Relaxed crystal structures

Dy2O3 (R-3m), relaxed in r2SCAN:
{"group": "R-3m", "cell": {"a": 3.575, "c": 37.017}, "sites": [["Dy", "6c", 0, 0, 0.2935], ["Dy", "6c", 0, 0, 0.1264], ["O", "6c", 0, 0, 0.391], ["O", "6c", 0, 0, 0.2246], ["O", "3a", 0, 0, 0], ["O", "3b", 0, 0, 0.5]]}

Dy2O3 (R-3m), no spin, relaxed in r2SCAN:
{"group": "R-3m", "cell": {"a": 3.615, "c": 71.664}, "sites": [["Dy", "6c", 0, 0, 0.3539], ["Dy", "6c", 0, 0, 0.2719], ["Dy", "6c", 0, 0, 0.105], ["Dy", "6c", 0, 0, 0.1873], ["O", "6c", 0, 0, 0.3215], ["O", "6c", 0, 0, 0.041], ["O", "6c", 0, 0, 0.4036], ["O", "6c", 0, 0, 0.237], ["O", "6c", 0, 0, 0.459], ["O", "6c", 0, 0, 0.1548]]}

Dy2O3 (R-3m), no spin, relaxed in r2SCAN:
{"group": "R-3m", "cell": {"a": 3.615, "c": 71.68}, "sites": [["Dy", "6c", 0, 0, 0.3129], ["Dy", "6c", 0, 0, 0.395], ["Dy", "6c", 0, 0, 0.2309], ["Dy", "6c", 0, 0, 0.1461], ["O", "3a", 0, 0, 0], ["O", "6c", 0, 0, 0.3625], ["O", "6c", 0, 0, 0.2805], ["O", "6c", 0, 0, 0.082], ["O", "6c", 0, 0, 0.4447], ["O", "6c", 0, 0, 0.196], ["O", "3b", 0, 0, 0.5]]}

Dy2O3 (R-3m), relaxed in r2SCAN:
{"group": "R-3m", "cell": {"a": 3.639, "c": 176.131}, "sites": [["Dy", "6c", 0, 0, 0.3251], ["Dy", "6c", 0, 0, 0.3582], ["Dy", "6c", 0, 0, 0.2919], ["Dy", "6c", 0, 0, 0.3914], ["Dy", "6c", 0, 0, 0.2588], ["Dy", "6c", 0, 0, 0.092], ["Dy", "6c", 0, 0, 0.2247], ["Dy", "6c", 0, 0, 0.1253], ["Dy", "6c", 0, 0, 0.1916], ["Dy", "6c", 0, 0, 0.1584], ["O", "3a", 0, 0, 0], ["O", "6c", 0, 0, 0.3451], ["O", "6c", 0, 0, 0.3119], ["O", "6c", 0, 0, 0.0331], ["O", "6c", 0, 0, 0.3782], ["O", "6c", 0, 0, 0.2788], ["O", "6c", 0, 0, 0.0663], ["O", "6c", 0, 0, 0.4114], ["O", "6c", 0, 0, 0.2448], ["O", "6c", 0, 0, 0.4337], ["O", "6c", 0, 0, 0.1121], ["O", "6c", 0, 0, 0.2116], ["O", "6c", 0, 0, 0.4669], ["O", "6c", 0, 0, 0.1453], ["O", "6c", 0, 0, 0.1784], ["O", "3b", 0, 0, 0.5]]}

Dy2O3 (R-3m), relaxed in r2SCAN:
{"group": "R-3m", "cell": {"a": 3.64, "c": 176.112}, "sites": [["Dy", "6c", 0, 0, 0.3417], ["Dy", "6c", 0, 0, 0.3748], ["Dy", "6c", 0, 0, 0.4079], ["Dy", "6c", 0, 0, 0.4411], ["Dy", "6c", 0, 0, 0.3085], ["Dy", "6c", 0, 0, 0.2754], ["Dy", "6c", 0, 0, 0.2422], ["Dy", "6c", 0, 0, 0.2091], ["Dy", "6c", 0, 0, 0.1417], ["Dy", "6c", 0, 0, 0.175], ["O", "6c", 0, 0, 0.3285], ["O", "6c", 0, 0, 0.2954], ["O", "6c", 0, 0, 0.2622], ["O", "6c", 0, 0, 0.2291], ["O", "6c", 0, 0, 0.0166], ["O", "6c", 0, 0, 0.0497], ["O", "6c", 0, 0, 0.0829], ["O", "6c", 0, 0, 0.116], ["O", "6c", 0, 0, 0.3617], ["O", "6c", 0, 0, 0.3948], ["O", "6c", 0, 0, 0.428], ["O", "6c", 0, 0, 0.4611], ["O", "6c", 0, 0, 0.195], ["O", "6c", 0, 0, 0.4834], ["O", "6c", 0, 0, 0.1619]]}

Dy2O3 (R-3m), relaxed in PBEsol:
{"group": "R-3m", "cell": {"a": 3.626, "c": 174.479}, "sites": [["Dy", "6c", 0, 0, 0.3417], ["Dy", "6c", 0, 0, 0.3748], ["Dy", "6c", 0, 0, 0.408], ["Dy", "6c", 0, 0, 0.4411], ["Dy", "6c", 0, 0, 0.3085], ["Dy", "6c", 0, 0, 0.2754], ["Dy", "6c", 0, 0, 0.2422], ["Dy", "6c", 0, 0, 0.2091], ["Dy", "6c", 0, 0, 0.1417], ["Dy", "6c", 0, 0, 0.175], ["O", "6c", 0, 0, 0.3285], ["O", "6c", 0, 0, 0.2954], ["O", "6c", 0, 0, 0.2622], ["O", "6c", 0, 0, 0.2291], ["O", "6c", 0, 0, 0.0166], ["O", "6c", 0, 0, 0.0497], ["O", "6c", 0, 0, 0.0829], ["O", "6c", 0, 0, 0.116], ["O", "6c", 0, 0, 0.3617], ["O", "6c", 0, 0, 0.3948], ["O", "6c", 0, 0, 0.428], ["O", "6c", 0, 0, 0.4612], ["O", "6c", 0, 0, 0.195], ["O", "6c", 0, 0, 0.4834], ["O", "6c", 0, 0, 0.1619]]}

Dy2O3 (P3m1), relaxed in r2SCAN:
{"group": "P3m1", "cell": {"a": 3.639, "c": 58.745}, "sites": [["Dy", "1b", "1/3", "2/3", 0.0249], ["Dy", "1b", "1/3", "2/3", 0.1245], ["Dy", "1b", "1/3", "2/3", 0.2239], ["Dy", "1b", "1/3", "2/3", 0.3233], ["Dy", "1b", "1/3", "2/3", 0.4227], ["Dy", "1b", "1/3", "2/3", 0.5221], ["Dy", "1b", "1/3", "2/3", 0.6215], ["Dy", "1b", "1/3", "2/3", 0.7209], ["Dy", "1b", "1/3", "2/3", 0.8202], ["Dy", "1a", 0, 0, 0.9225], ["Dy", "1c", "2/3", "1/3", 0.0746], ["Dy", "1c", "2/3", "1/3", 0.174], ["Dy", "1c", "2/3", "1/3", 0.2734], ["Dy", "1c", "2/3", "1/3", 0.3728], ["Dy", "1c", "2/3", "1/3", 0.4722], ["Dy", "1c", "2/3", "1/3", 0.5716], ["Dy", "1c", "2/3", "1/3", 0.671], ["Dy", "1c", "2/3", "1/3", 0.7704], ["Dy", "1c", "2/3", "1/3", 0.8697], ["Dy", "1c", "2/3", "1/3", 0.9721], ["O", "1a", 0, 0, 0.0496], ["O", "1a", 0, 0, 0.1489], ["O", "1a", 0, 0, 0.2483], ["O", "1a", 0, 0, 0.3477], ["O", "1a", 0, 0, 0.4471], ["O", "1a", 0, 0, 0.5465], ["O", "1a", 0, 0, 0.6459], ["O", "1a", 0, 0, 0.7452], ["O", "1a", 0, 0, 0.8445], ["O", "1b", "1/3", "2/3", 0.947], ["O", "1c", "2/3", "1/3", 0.0141], ["O", "1c", "2/3", "1/3", 0.1137], ["O", "1c", "2/3", "1/3", 0.2131], ["O", "1c", "2/3", "1/3", 0.3125], ["O", "1c", "2/3", "1/3", 0.4119], ["O", "1c", "2/3", "1/3", 0.5113], ["O", "1c", "2/3", "1/3", 0.6107], ["O", "1c", "2/3", "1/3", 0.7101], ["O", "1c", "2/3", "1/3", 0.8095], ["O", "1c", "2/3", "1/3", 0.9116], ["O", "1b", "1/3", "2/3", 0.0849], ["O", "1b", "1/3", "2/3", 0.1843], ["O", "1b", "1/3", "2/3", 0.2837], ["O", "1b", "1/3", "2/3", 0.3831], ["O", "1b", "1/3", "2/3", 0.4824], ["O", "1b", "1/3", "2/3", 0.5818], ["O", "1b", "1/3", "2/3", 0.6812], ["O", "1b", "1/3", "2/3", 0.7806], ["O", "1b", "1/3", "2/3", 0.8799], ["O", "1a", 0, 0, 0.9824]]}
